Relaxed point defects in BiTaO4 (Pnna)

Each is one defect in a periodic cell, named by the atoms that it adds and removes. Nearby atoms may have rearranged, and its site needn't be the most stable one. Unless it was free, the lattice is the bulk crystal's, which may come from another functional.

One interstitial N atom (Bi16NO64Ta16, charge -3), loosely relaxed in r2SCAN:
97
Lattice="11.3192 0 0 5.6596 0 -9.9692 0 11.8009 0" pbc="T T T"
O 10.594 3.583 -9.89
O 6.447 8.106 -9.914
O 12.112 8.146 -9.94
O 14.924 8.196 -9.949
N 16.648 1.663 -9.767
O 10.785 10.554 -9.64
O 16.511 10.592 -9.595
O 14.318 1.094 -9.482
O 9.131 1.098 -9.275
Bi 6.911 0.25 -8.981
Ta 15.104 2.822 -8.857
Bi 12.551 11.77 -8.879
Ta 10.542 8.825 -8.751
Ta 9.271 2.964 -8.67
Ta 16.217 8.855 -8.723
Bi 7.025 5.93 -8.576
Bi 12.785 5.861 -8.616
O 14.659 4.731 -8.001
O 8.957 4.775 -7.906
O 10.865 7.045 -7.904
O 5.174 7.05 -7.887
O 7.62 2.379 -7.497
O 13.366 2.361 -7.541
O 6.446 9.468 -7.465
O 12.132 9.491 -7.537
O 9.32 9.453 -7.435
O 14.977 9.53 -7.44
O 4.757 2.399 -7.267
O 10.484 2.36 -7.313
O 11.777 4.755 -7.076
O 13.662 7.067 -7.058
O 6.135 4.778 -6.997
O 7.998 7.067 -7.026
Bi 4.196 5.796 -6.383
Bi 9.905 5.93 -6.372
Ta 12.172 2.984 -6.274
Ta 6.397 2.987 -6.16
Ta 7.733 8.879 -6.226
Ta 13.4 8.873 -6.244
Bi 4.247 0 -6.084
Bi 9.939 0.035 -6.085
O 6.151 1.188 -5.357
O 11.824 1.215 -5.4
O 8.033 10.677 -5.423
O 13.675 10.692 -5.45
O 13.474 3.768 -5.123
O 7.738 3.645 -4.958
O 9.327 8.218 -5.008
O 3.654 8.253 -5.012
O 12.146 8.281 -4.961
O 4.92 3.693 -4.92
O 10.596 3.67 -4.917
O 6.505 8.234 -4.905
O 3.328 1.195 -4.565
O 8.979 1.195 -4.569
O 5.181 10.677 -4.506
O 10.84 10.696 -4.493
Bi 7.112 0.024 -3.835
Bi 12.755 0.097 -3.825
Ta 9.288 2.999 -3.75
Ta 3.546 3.003 -3.708
Ta 4.903 8.864 -3.716
Ta 10.569 8.865 -3.713
Bi 7.06 5.896 -3.557
Bi 12.73 5.855 -3.582
O 10.865 7.064 -2.959
O 8.954 4.733 -2.865
O 3.329 4.811 -2.937
O 5.176 7.07 -2.894
O 1.865 2.524 -2.813
O 7.623 2.274 -2.577
O 6.465 9.512 -2.5
O 12.13 9.5 -2.464
O 10.463 2.291 -2.428
O 4.753 2.369 -2.402
O 3.63 9.472 -2.434
O 9.284 9.457 -2.445
O 6.132 4.735 -2.013
O 11.815 4.743 -2.033
O 2.354 7.035 -2.033
O 7.975 7.054 -2.036
Bi 4.218 5.933 -1.339
Bi 9.983 5.86 -1.327
Ta 0.727 2.82 -1.162
Ta 6.434 2.921 -1.229
Ta 2.056 8.84 -1.194
Ta 7.721 8.842 -1.227
Bi 3.992 0.031 -1.076
O 1.517 0.877 -1.1
Bi 9.853 0.134 -1.015
O 6.055 1.116 -0.522
O 7.954 10.604 -0.362
O 2.43 10.445 -0.227
O 2.115 3.491 -0.022
O 7.784 3.531 -0.043
O 10.584 3.981 -0.036
O 3.642 8.043 -0.013

One interstitial N atom (Bi16NO64Ta16, charge -1), loosely relaxed in r2SCAN:
97
Lattice="11.3192 0 0 5.6596 0 -9.9692 0 11.8009 0" pbc="T T T"
O 6.432 8.203 -9.967
O 12.088 8.199 -9.955
O 9.245 8.235 -9.946
O 7.547 3.572 -9.817
O 16.464 10.634 -9.558
O 8.919 1.13 -9.476
O 14.605 1.123 -9.484
O 10.816 10.653 -9.533
O 11.073 3.913 -9.408
Bi 7.017 0.004 -8.856
Bi 12.695 0.014 -8.826
Ta 14.889 2.964 -8.753
Ta 9.258 2.96 -8.705
Ta 16.196 8.846 -8.725
Ta 10.544 8.851 -8.713
Bi 7.076 5.896 -8.601
Bi 12.693 5.865 -8.576
O 14.615 4.738 -7.896
O 8.96 4.767 -7.923
O 5.181 7.056 -7.921
O 10.842 7.068 -7.884
O 4.872 2.279 -7.49
O 7.715 2.339 -7.48
O 13.296 2.361 -7.517
O 6.484 9.519 -7.548
O 12.148 9.524 -7.539
O 10.482 2.222 -7.406
O 9.323 9.512 -7.405
O 14.976 9.504 -7.418
O 6.131 4.758 -7.054
O 8.003 7.07 -7.042
O 13.668 7.061 -7.032
O 11.797 4.786 -6.942
Bi 4.242 5.89 -6.364
Ta 6.392 2.951 -6.251
Bi 9.884 5.898 -6.344
Ta 12.032 2.945 -6.205
Ta 13.364 8.836 -6.238
Ta 7.715 8.873 -6.24
Bi 9.871 0.026 -6.092
Bi 4.215 11.799 -6.114
O 11.772 1.139 -5.403
O 6.11 1.154 -5.445
O 13.644 10.646 -5.424
O 7.97 10.662 -5.413
O 4.774 3.617 -5.111
O 10.424 3.577 -5.037
O 3.592 8.222 -4.984
O 6.431 8.24 -4.992
O 9.255 8.21 -4.978
O 12.081 8.218 -4.985
O 7.604 3.604 -4.921
O 13.261 3.569 -4.894
O 3.249 1.164 -4.589
O 8.924 1.151 -4.527
O 5.142 10.663 -4.541
O 10.814 10.654 -4.527
Bi 7.017 0.034 -3.857
Bi 12.708 11.772 -3.866
Ta 3.606 2.928 -3.754
Ta 9.189 2.944 -3.701
Ta 4.881 8.847 -3.737
Ta 10.536 8.848 -3.724
Bi 7.08 5.928 -3.62
Bi 12.748 5.871 -3.615
O 3.339 4.776 -3.006
O 5.195 7.054 -2.981
O 8.972 4.771 -2.945
O 10.84 7.061 -2.921
O 4.971 2.229 -2.661
O 12.146 9.503 -2.55
O 7.654 2.307 -2.493
O 10.507 2.327 -2.473
O 6.476 9.502 -2.54
O 2.107 2.338 -2.433
O 3.658 9.502 -2.419
O 9.312 9.51 -2.418
O 6.173 4.781 -2.058
O 2.341 7.05 -2.055
O 8.016 7.071 -2.056
O 11.81 4.749 -2.049
Bi 4.257 5.849 -1.378
Bi 9.9 5.887 -1.375
Ta 2.055 8.833 -1.252
Ta 0.758 2.946 -1.218
Ta 6.361 2.984 -1.197
Ta 7.702 8.856 -1.24
Bi 4.182 0.008 -1.085
Bi 9.848 0.005 -1.111
O 0.438 1.13 -0.471
N 4.421 3.582 -0.504
O 6.065 1.219 -0.364
O 2.314 10.654 -0.433
O 7.955 10.66 -0.427
O 7.85 3.598 -0.095
O 10.524 3.621 -0.02
O 9.254 8.208 -0.001

One interstitial N atom (Bi16NO64Ta16, charge +1, atomic moments summing to 1.5 μB), loosely relaxed in r2SCAN:
97
Lattice="11.3192 0 0 5.6596 0 -9.9692 0 11.8009 0" pbc="T T T"
O 16.206 3.598 -9.95
O 7.728 3.547 -9.887
O 10.609 3.553 -9.783
O 10.876 10.648 -9.598
O 16.502 10.624 -9.59
O 8.997 1.128 -9.451
O 14.646 1.164 -9.522
N 10.744 4.796 -9.517
Bi 12.747 11.793 -8.881
Ta 10.56 8.86 -8.779
Bi 7.017 11.665 -8.844
Ta 14.901 2.969 -8.687
Ta 16.194 8.843 -8.747
Bi 7.062 5.892 -8.574
Bi 12.783 5.953 -8.617
Ta 8.96 2.794 -8.437
O 14.647 4.752 -7.886
O 5.195 7.068 -7.912
O 10.882 7.096 -7.923
O 8.899 4.672 -7.799
O 6.494 9.522 -7.597
O 13.305 2.321 -7.547
O 9.301 9.53 -7.536
O 12.133 9.529 -7.548
O 14.955 9.519 -7.488
O 7.568 2.176 -7.378
O 4.803 2.33 -7.368
O 10.442 2.327 -7.341
O 8.048 7.075 -7.095
O 6.143 4.754 -6.995
O 11.845 4.787 -7.016
O 13.694 7.089 -7.006
Bi 9.943 5.941 -6.382
Bi 4.217 5.977 -6.338
Ta 7.739 8.864 -6.287
Ta 13.374 8.886 -6.251
Ta 12.094 2.977 -6.238
Bi 9.956 0.002 -6.138
Bi 4.239 0.06 -6.084
Ta 6.274 3.019 -6.052
O 8.025 10.687 -5.524
O 11.814 1.182 -5.416
O 13.679 10.675 -5.428
O 6.092 1.196 -5.319
O 3.658 8.243 -5.065
O 9.311 8.252 -5.077
O 10.56 3.681 -4.982
O 12.132 8.225 -4.969
O 6.476 8.257 -5.036
O 7.681 3.583 -4.905
O 13.349 3.57 -4.943
O 4.837 3.654 -4.919
O 9.01 1.177 -4.6
O 5.216 10.677 -4.581
O 10.851 10.663 -4.561
O 3.326 1.17 -4.496
Bi 7.134 11.754 -3.903
Bi 12.721 11.795 -3.865
Ta 9.326 2.947 -3.77
Ta 4.899 8.906 -3.792
Ta 10.553 8.859 -3.768
Bi 12.663 5.855 -3.655
Ta 3.518 2.951 -3.629
Bi 7.111 5.86 -3.606
O 5.237 7.083 -3.054
O 3.242 4.78 -2.96
O 10.807 7.052 -2.962
O 8.958 4.692 -2.879
O 6.489 9.507 -2.568
O 7.763 2.191 -2.536
O 2.031 2.305 -2.466
O 10.55 2.303 -2.46
O 3.65 9.517 -2.497
O 9.294 9.506 -2.497
O 12.105 9.551 -2.543
O 4.837 2.378 -2.368
O 2.3 7.134 -2.203
O 6.131 4.708 -2.075
O 8.025 7.048 -2.071
O 11.813 4.751 -2.013
Bi 4.175 6.105 -1.512
Bi 9.9 5.924 -1.369
Ta 6.552 2.911 -1.346
Ta 2.035 8.868 -1.288
Ta 7.731 8.859 -1.288
Ta 0.739 2.953 -1.175
Bi 4.235 0.042 -1.107
Bi 9.904 0.033 -1.134
O 2.359 10.648 -0.46
O 8.026 10.651 -0.464
O 0.475 1.148 -0.416
O 6.137 1.202 -0.437
O 3.647 8.183 -0.101
O 9.299 8.184 -0.059
O 7.718 3.619 -0.011
O 0.807 8.18 -0.018
O 6.468 8.193 -0.023

One interstitial N atom (Bi16NO64Ta16, charge +3), loosely relaxed in r2SCAN:
97
Lattice="11.3192 0 0 5.6596 0 -9.9692 0 11.8009 0" pbc="T T T"
O 13.386 3.604 -9.922
O 16.184 3.616 -9.905
O 10.617 3.735 -9.936
O 6.51 8.178 -9.909
O 7.683 3.492 -9.832
O 16.519 10.614 -9.65
O 10.858 10.646 -9.562
O 8.974 1.171 -9.475
O 14.669 1.163 -9.443
Bi 7.068 11.613 -8.959
Bi 12.725 11.78 -8.858
Ta 9.387 2.995 -8.791
Ta 10.513 8.849 -8.767
Bi 7.043 5.988 -8.661
Ta 16.205 8.903 -8.742
Ta 14.856 2.975 -8.629
Bi 12.69 5.825 -8.632
O 5.149 7.101 -7.952
O 10.826 7.052 -7.955
O 8.89 4.663 -7.871
O 14.604 4.79 -7.885
O 13.363 2.326 -7.452
O 9.249 9.53 -7.531
O 12.073 9.55 -7.511
O 6.447 9.555 -7.538
O 14.939 9.606 -7.496
O 10.503 2.276 -7.415
O 4.912 2.421 -7.336
O 7.687 2.289 -7.222
O 8.042 7.078 -7.154
O 13.641 7.136 -7.156
O 11.8 4.739 -7.019
O 6.155 4.952 -6.929
N 7.615 1.166 -6.625
Bi 9.898 5.888 -6.391
Bi 4.112 6.135 -6.356
Ta 7.727 8.818 -6.287
Ta 13.294 8.853 -6.267
Ta 12.056 2.936 -6.166
Bi 4.145 11.656 -6.085
Bi 10.004 11.747 -6.118
Ta 6.094 3.342 -6.028
O 6.659 1.162 -5.78
O 11.855 1.128 -5.395
O 8.112 10.542 -5.395
O 13.691 10.637 -5.413
O 9.307 8.137 -5.089
O 3.666 8.234 -5.142
O 10.493 3.581 -5.004
O 6.454 8.193 -5.036
O 12.116 8.177 -4.978
O 7.606 3.532 -4.883
O 13.299 3.562 -4.867
O 4.762 3.693 -4.833
O 10.927 10.584 -4.566
O 5.287 10.69 -4.553
O 3.381 1.13 -4.487
O 9.1 1.088 -4.509
Ta 4.877 8.832 -3.782
Ta 10.501 8.817 -3.761
Bi 12.713 11.741 -3.813
Ta 9.248 2.877 -3.738
Bi 12.699 5.836 -3.58
Bi 7.124 5.906 -3.612
Bi 7.296 11.322 -3.636
Ta 3.414 2.864 -3.538
O 5.17 7.062 -2.999
O 8.957 4.72 -2.933
O 10.808 7.059 -2.918
O 3.238 4.713 -2.839
O 9.145 9.632 -2.659
O 3.583 9.466 -2.576
O 6.471 9.492 -2.585
O 7.719 2.224 -2.477
O 12.052 9.462 -2.512
O 1.968 2.234 -2.431
O 10.489 2.327 -2.392
O 4.817 2.357 -2.351
O 6.167 4.752 -2.07
O 2.344 7.04 -2.084
O 8.022 7.081 -2.072
O 11.796 4.747 -1.976
Bi 4.266 5.94 -1.409
Bi 9.874 5.87 -1.381
Ta 6.486 2.957 -1.278
Ta 2.04 8.811 -1.309
Ta 7.746 8.835 -1.207
Bi 4.275 0.066 -1.096
Bi 9.886 0.121 -1.125
Ta 0.679 2.966 -1.102
O 2.384 10.634 -0.549
O 7.97 10.695 -0.515
O 0.445 1.145 -0.401
O 6.116 1.226 -0.367
O 3.646 8.2 -0.101
O 9.318 8.277 -0.111
O 6.462 8.22 0

One interstitial N atom (Bi16NO64Ta16, charge -2, atomic moments summing to 0.8 μB), loosely relaxed in r2SCAN:
97
Lattice="11.3192 0 0 5.6596 0 -9.9692 0 11.8009 0" pbc="T T T"
O 13.304 3.597 -9.927
O 6.525 8.203 -9.876
O 12.298 8.291 -9.812
O 14.643 1.178 -9.631
O 10.851 10.622 -9.577
O 8.958 1.117 -9.549
O 16.482 10.642 -9.489
Bi 12.692 11.779 -8.884
Bi 7.088 0.017 -8.839
Ta 9.239 2.917 -8.729
Ta 14.925 2.911 -8.741
Bi 12.774 5.849 -8.724
Ta 16.195 8.827 -8.727
Bi 7.071 5.851 -8.586
N 10.532 6.641 -8.629
Ta 10.647 8.764 -8.644
O 14.679 4.673 -7.904
O 5.186 7.008 -7.945
O 8.844 4.597 -7.847
O 4.869 2.21 -7.506
O 7.644 2.188 -7.545
O 10.516 2.236 -7.474
O 13.374 2.257 -7.515
O 14.847 9.382 -7.513
O 9.243 9.455 -7.505
O 12.128 9.925 -7.533
O 6.39 9.474 -7.431
O 6.124 4.683 -7.071
O 11.856 4.675 -7.144
O 13.739 6.973 -7.072
O 7.978 7.032 -7.039
O 11.425 7.792 -7.034
Bi 10.021 5.992 -6.568
Bi 4.232 5.888 -6.38
Ta 13.185 8.749 -6.363
Ta 6.406 2.898 -6.258
Ta 12.09 2.916 -6.272
Ta 7.731 8.83 -6.241
Bi 4.21 11.71 -6.128
Bi 9.937 11.776 -6.131
O 11.816 1.105 -5.454
O 13.689 10.559 -5.46
O 6.121 1.103 -5.441
O 8.021 10.632 -5.44
O 4.822 3.53 -5.079
O 3.63 8.169 -5.098
O 7.668 3.518 -4.986
O 10.526 3.542 -5.042
O 13.327 3.585 -4.991
O 9.319 8.231 -5.006
O 6.497 8.162 -4.92
O 12.278 8.264 -4.737
O 3.314 1.107 -4.579
O 8.98 1.121 -4.556
O 5.208 10.599 -4.588
O 10.859 10.616 -4.577
Bi 12.766 11.694 -3.914
Bi 7.078 11.772 -3.901
Ta 3.559 2.932 -3.773
Ta 9.253 2.942 -3.78
Ta 4.824 8.812 -3.809
Ta 10.58 8.843 -3.717
Bi 7.039 5.923 -3.611
Bi 12.725 5.92 -3.626
O 3.299 4.74 -2.986
O 8.953 4.739 -2.971
O 10.827 7.043 -2.916
O 5.15 7.055 -2.925
O 1.996 2.292 -2.566
O 3.555 9.526 -2.585
O 7.664 2.319 -2.539
O 10.483 2.286 -2.47
O 4.841 2.36 -2.502
O 6.414 9.474 -2.487
O 9.275 9.526 -2.493
O 12.055 9.55 -2.415
O 11.785 4.738 -2.079
O 2.312 7.05 -2.056
O 7.989 7.055 -2.072
O 6.127 4.783 -2.011
Bi 4.207 5.895 -1.361
Bi 9.879 5.875 -1.392
Ta 0.746 2.934 -1.274
Ta 6.402 2.933 -1.268
Ta 7.734 8.881 -1.28
Ta 2.087 8.849 -1.208
Bi 4.225 11.723 -1.129
Bi 9.943 11.769 -1.132
O 6.088 1.155 -0.508
O 2.326 10.676 -0.461
O 8.043 10.665 -0.472
O 0.486 1.153 -0.43
O 3.71 8.34 -0.154
O 10.509 3.607 -0.058
O 9.384 8.179 -0.123
O 2.016 3.56 -0.009
O 4.817 3.595 -0.032

One interstitial N atom (Bi16NO64Ta16, atomic moments summing to 0.7 μB), loosely relaxed in r2SCAN:
97
Lattice="11.3192 0 0 5.6596 0 -9.9692 0 11.8009 0" pbc="T T T"
O 7.713 3.629 -9.909
O 6.46 8.194 -9.943
O 12.129 8.184 -9.95
O 10.845 10.635 -9.577
O 16.476 10.626 -9.56
O 14.619 1.151 -9.541
O 8.936 1.099 -9.382
O 10.482 4.39 -9.337
Bi 12.728 11.799 -8.902
Bi 7.049 0.004 -8.801
Ta 10.535 8.853 -8.752
Ta 14.902 2.951 -8.716
Ta 16.186 8.849 -8.744
Bi 12.667 5.89 -8.624
Ta 9.126 2.976 -8.541
Bi 7.042 5.9 -8.518
O 10.779 7.035 -7.96
O 14.586 4.744 -7.943
O 5.16 7.061 -7.895
O 13.29 2.33 -7.55
O 7.571 2.232 -7.5
O 8.7 4.666 -7.534
O 6.426 9.505 -7.514
O 9.262 9.499 -7.515
O 12.08 9.492 -7.509
O 14.918 9.503 -7.479
O 4.794 2.289 -7.422
O 10.462 2.322 -7.365
O 13.623 7.07 -7.068
O 6.03 4.747 -7.018
O 11.799 4.788 -6.983
O 8.006 7.094 -7.028
Bi 4.162 5.912 -6.371
Bi 9.896 5.952 -6.312
Ta 13.366 8.855 -6.255
Ta 6.372 2.982 -6.171
Ta 12.086 2.975 -6.227
Ta 7.696 8.881 -6.247
Bi 4.226 0.028 -6.106
Bi 9.949 11.797 -6.147
O 8.023 10.692 -5.5
O 6.096 1.176 -5.394
O 11.801 1.177 -5.414
O 13.656 10.656 -5.435
O 4.821 3.62 -5.013
O 10.529 3.661 -5.001
O 3.638 8.214 -5.048
O 6.473 8.231 -4.955
O 9.297 8.257 -5.04
O 7.65 3.562 -4.911
O 13.337 3.591 -4.942
O 12.132 8.207 -4.945
O 3.282 1.169 -4.556
O 8.998 1.172 -4.63
O 5.186 10.66 -4.573
O 10.843 10.658 -4.552
Bi 7.108 0.005 -3.902
Bi 12.729 11.798 -3.873
Ta 9.312 2.932 -3.759
Ta 4.873 8.892 -3.765
Ta 10.55 8.858 -3.752
Ta 3.582 2.955 -3.711
Bi 7.056 5.888 -3.606
Bi 12.698 5.884 -3.631
O 10.811 7.041 -2.955
O 5.187 7.07 -2.979
O 8.93 4.686 -2.892
O 3.286 4.758 -2.947
O 7.791 2.13 -2.573
O 2.073 2.304 -2.458
O 4.923 2.273 -2.547
O 10.575 2.299 -2.49
O 3.613 9.522 -2.49
O 6.455 9.49 -2.528
O 9.291 9.494 -2.469
O 12.1 9.531 -2.516
O 6.123 4.702 -2.066
O 8.006 7.039 -2.072
O 2.317 7.094 -2.117
O 11.798 4.743 -2.043
Ta 6.541 2.899 -1.386
Bi 9.893 5.895 -1.378
Bi 4.174 6.038 -1.43
Ta 7.713 8.843 -1.266
Ta 0.78 2.957 -1.208
Ta 2.034 8.885 -1.244
Bi 4.187 0.068 -1.059
Bi 9.906 11.797 -1.124
O 6.179 1.11 -0.532
O 0.475 1.168 -0.411
O 2.325 10.641 -0.404
O 8.029 10.628 -0.445
N 4.856 3.252 -0.087
O 3.646 8.188 -0.101
O 9.292 8.166 -0.052
O 7.68 3.575 -0.035
O 10.518 3.592 -0.02

One interstitial N atom (Bi16NO64Ta16, charge +2, atomic moments summing to 0.8 μB), loosely relaxed in r2SCAN:
97
Lattice="11.3192 0 0 5.6596 0 -9.9692 0 11.8009 0" pbc="T T T"
O 13.361 3.622 -9.909
O 16.184 3.624 -9.894
O 10.577 3.691 -9.917
O 6.495 8.195 -9.934
O 7.671 3.526 -9.837
O 16.483 10.608 -9.653
O 8.96 1.165 -9.48
O 14.654 1.169 -9.465
O 10.851 10.655 -9.542
Bi 7.052 11.635 -8.958
Ta 9.333 2.979 -8.75
Ta 10.522 8.849 -8.76
Ta 16.2 8.889 -8.758
Bi 12.727 11.78 -8.846
Ta 14.868 2.969 -8.632
Bi 12.704 5.822 -8.618
Bi 7.064 5.953 -8.646
O 5.159 7.083 -7.956
O 8.897 4.692 -7.87
O 14.594 4.778 -7.872
O 10.829 7.057 -7.942
O 13.334 2.31 -7.471
O 6.45 9.541 -7.531
O 9.253 9.53 -7.52
O 12.099 9.516 -7.527
O 14.95 9.585 -7.491
O 10.477 2.272 -7.39
O 7.65 2.287 -7.293
O 4.853 2.394 -7.327
O 8.033 7.072 -7.126
O 13.662 7.11 -7.128
O 11.789 4.736 -7.019
O 6.162 4.877 -6.971
N 7.618 1.074 -6.687
Bi 9.896 5.908 -6.376
Bi 4.146 6.102 -6.361
Ta 7.73 8.828 -6.278
Ta 13.323 8.849 -6.265
Ta 12.062 2.934 -6.171
Bi 9.941 0.002 -6.105
Ta 6.174 3.256 -6.052
Bi 4.148 11.704 -6.126
O 6.623 1.123 -5.752
O 11.839 1.142 -5.383
O 8.108 10.54 -5.351
O 13.69 10.642 -5.432
O 9.32 8.139 -5.087
O 3.685 8.22 -5.129
O 10.501 3.574 -4.982
O 6.465 8.179 -5.026
O 12.144 8.166 -4.978
O 7.641 3.572 -4.874
O 13.324 3.564 -4.894
O 4.824 3.606 -4.843
O 10.919 10.589 -4.573
O 5.252 10.692 -4.603
O 3.381 1.128 -4.495
O 9.09 1.072 -4.415
Ta 4.903 8.845 -3.784
Ta 10.518 8.833 -3.767
Bi 12.712 11.727 -3.834
Ta 9.244 2.91 -3.717
Bi 7.187 11.524 -3.747
Ta 3.437 2.871 -3.559
Bi 7.116 5.897 -3.602
Bi 12.702 5.851 -3.588
O 5.188 7.079 -2.97
O 3.273 4.728 -2.881
O 8.959 4.738 -2.908
O 10.829 7.057 -2.927
O 3.616 9.468 -2.566
O 6.501 9.546 -2.619
O 9.231 9.567 -2.577
O 7.69 2.258 -2.471
O 12.1 9.468 -2.544
O 1.969 2.263 -2.444
O 10.473 2.355 -2.367
O 4.805 2.342 -2.34
O 6.151 4.754 -2.053
O 2.356 7.043 -2.091
O 8.022 7.083 -2.072
O 11.804 4.759 -1.978
Bi 4.258 5.942 -1.404
Bi 9.885 5.909 -1.372
Ta 2.055 8.821 -1.305
Ta 6.462 2.965 -1.243
Ta 7.733 8.861 -1.242
Bi 4.272 0.064 -1.092
Bi 9.87 0.107 -1.139
Ta 0.681 2.971 -1.117
O 2.394 10.632 -0.554
O 7.972 10.694 -0.501
O 0.434 1.149 -0.425
O 6.121 1.213 -0.362
O 3.644 8.192 -0.088
O 9.285 8.253 -0.084
O 6.443 8.236 -0.031

One interstitial Fe atom (Bi16FeO64Ta16, charge +2, atomic moments summing to 3.9 μB), loosely relaxed in r2SCAN:
97
Lattice="11.3192 0 0 5.6596 0 -9.9692 0 11.8009 0" pbc="T T T"
O 6.49 8.244 -9.952
O 13.263 3.637 -9.943
O 7.639 3.651 -9.938
O 12.133 8.226 -9.939
O 10.835 10.653 -9.552
O 8.982 1.178 -9.542
O 14.588 1.164 -9.527
O 16.549 10.676 -9.489
Bi 12.691 11.781 -8.854
Bi 7.174 11.681 -8.814
Fe 6.16 2.96 -8.732
Ta 9.287 2.965 -8.725
Ta 14.671 2.964 -8.726
Ta 10.542 8.864 -8.729
Ta 16.224 8.863 -8.728
Bi 12.696 5.95 -8.598
Bi 7.179 6.048 -8.635
O 5.235 7.056 -7.956
O 8.988 4.755 -7.914
O 14.593 4.771 -7.935
O 10.841 7.082 -7.895
O 7.64 2.287 -7.515
O 13.263 2.301 -7.512
O 6.493 9.492 -7.498
O 9.29 9.526 -7.455
O 12.137 9.512 -7.513
O 4.765 2.344 -7.44
O 10.49 2.316 -7.429
O 14.984 9.499 -7.435
O 6.142 4.623 -7.274
O 13.701 7.065 -7.051
O 11.8 4.762 -7.032
O 8.023 7.053 -6.98
Bi 4.251 5.937 -6.431
Bi 9.914 5.905 -6.342
Ta 12.032 2.982 -6.182
Ta 7.746 8.872 -6.202
Ta 13.382 8.858 -6.241
Bi 9.909 0.033 -6.092
Ta 6.392 2.966 -6.09
Bi 4.243 11.776 -6.115
O 6.146 1.17 -5.409
O 11.789 1.174 -5.404
O 13.699 10.647 -5.43
O 8.029 10.66 -5.399
O 10.506 3.623 -5.001
O 13.35 3.597 -4.955
O 4.885 3.661 -4.996
O 7.712 3.666 -4.963
O 3.655 8.187 -5.02
O 9.321 8.214 -5.013
O 6.494 8.21 -4.929
O 12.153 8.2 -4.95
O 3.319 1.178 -4.581
O 8.951 1.192 -4.552
O 5.201 10.653 -4.559
O 10.864 10.656 -4.565
Bi 12.74 11.773 -3.883
Ta 3.575 2.959 -3.76
Ta 4.899 8.852 -3.754
Bi 7.076 11.77 -3.843
Ta 9.236 2.967 -3.719
Ta 10.559 8.877 -3.734
Bi 7.085 5.958 -3.598
Bi 12.742 5.966 -3.64
O 3.295 4.741 -2.937
O 8.983 4.753 -2.904
O 5.212 7.078 -2.913
O 10.868 7.08 -2.922
O 2.06 2.266 -2.511
O 4.853 2.303 -2.49
O 7.695 2.333 -2.526
O 10.55 2.263 -2.493
O 3.665 9.507 -2.461
O 6.492 9.541 -2.53
O 9.319 9.533 -2.454
O 12.152 9.528 -2.549
O 6.127 4.752 -2.086
O 11.805 4.757 -2.084
O 2.367 7.068 -2.077
O 8.038 7.081 -2.046
Ta 12.052 2.967 -1.392
Bi 4.25 5.897 -1.395
Bi 9.904 5.956 -1.369
Ta 6.374 2.948 -1.299
Ta 2.085 8.861 -1.285
Ta 7.721 8.875 -1.248
Bi 4.254 0.027 -1.142
Bi 9.912 11.791 -1.055
O 6.14 1.166 -0.454
O 2.366 10.675 -0.496
O 8.045 10.663 -0.426
O 0.481 1.303 -0.21
O 4.828 3.61 -0.06
O 10.426 3.587 -0.048
O 3.623 8.198 -0.017
O 9.316 8.226 -0.034

One interstitial Fe atom (Bi16FeO64Ta16, charge +4, atomic moments summing to 3.8 μB), loosely relaxed in r2SCAN:
97
Lattice="11.3192 0 0 5.6596 0 -9.9692 0 11.8009 0" pbc="T T T"
O 16.22 3.572 -9.857
O 6.5 8.237 -9.934
O 12.141 8.217 -9.917
O 7.493 3.584 -9.836
O 8.972 1.191 -9.517
O 14.605 1.178 -9.512
O 10.841 10.653 -9.54
O 16.556 10.673 -9.481
Bi 7.168 11.645 -8.8
Bi 12.677 11.755 -8.835
Fe 6.15 2.964 -8.717
Ta 9.313 2.963 -8.714
Ta 14.525 2.963 -8.715
Ta 10.533 8.863 -8.72
Ta 16.221 8.863 -8.718
Bi 12.671 5.974 -8.594
Bi 7.164 6.085 -8.634
O 8.969 4.738 -7.923
O 14.602 4.748 -7.923
O 5.233 7.054 -7.945
O 10.839 7.077 -7.887
O 7.492 2.339 -7.598
O 4.9 2.356 -7.575
O 13.287 2.285 -7.457
O 6.487 9.494 -7.478
O 12.129 9.514 -7.497
O 10.458 2.315 -7.386
O 9.285 9.521 -7.448
O 14.98 9.505 -7.431
O 6.155 4.618 -7.243
O 13.697 7.062 -7.054
O 11.793 4.735 -7.036
O 8.023 7.056 -6.979
Bi 4.236 5.962 -6.414
Bi 9.893 5.914 -6.345
Ta 13.371 8.844 -6.233
Ta 7.745 8.874 -6.189
Bi 9.924 0.01 -6.075
Ta 11.995 2.993 -6.12
Bi 4.242 11.718 -6.115
Ta 6.398 3.018 -5.979
O 6.178 1.21 -5.405
O 11.798 1.171 -5.384
O 13.719 10.635 -5.43
O 8.047 10.658 -5.387
O 4.867 3.675 -5.028
O 7.769 3.703 -4.959
O 3.665 8.177 -5.025
O 9.327 8.194 -5.005
O 10.533 3.629 -4.937
O 13.346 3.599 -4.934
O 6.506 8.206 -4.906
O 12.161 8.183 -4.93
O 3.338 1.182 -4.602
O 10.883 10.64 -4.557
O 5.22 10.653 -4.564
O 8.972 1.207 -4.543
Bi 12.753 11.725 -3.879
Ta 3.562 2.95 -3.774
Bi 7.092 11.76 -3.837
Ta 9.22 2.978 -3.687
Ta 4.894 8.855 -3.749
Ta 10.552 8.871 -3.72
Bi 7.089 6.003 -3.581
Bi 12.744 5.972 -3.625
O 3.306 4.72 -2.926
O 8.992 4.74 -2.858
O 5.221 7.087 -2.903
O 10.874 7.073 -2.898
O 2.099 2.227 -2.514
O 4.862 2.299 -2.512
O 7.673 2.325 -2.547
O 3.655 9.52 -2.469
O 6.484 9.549 -2.513
O 12.147 9.526 -2.536
O 10.516 2.248 -2.425
O 9.311 9.536 -2.448
O 11.832 4.715 -2.058
O 6.128 4.752 -2.083
O 2.374 7.067 -2.071
O 8.048 7.087 -2.023
Ta 12.054 2.91 -1.485
Bi 4.253 5.918 -1.393
Ta 6.337 2.936 -1.342
Bi 9.892 6.011 -1.346
Ta 2.084 8.858 -1.277
Ta 7.71 8.887 -1.233
Bi 4.245 0.015 -1.121
Bi 9.906 11.767 -1.044
O 2.374 10.669 -0.48
O 6.141 1.187 -0.43
O 8.048 10.66 -0.401
O 0.495 1.304 -0.221
O 4.812 3.607 -0.064
O 7.642 3.643 -0.022
O 3.633 8.198 -0.022
O 9.328 8.214 -0.036
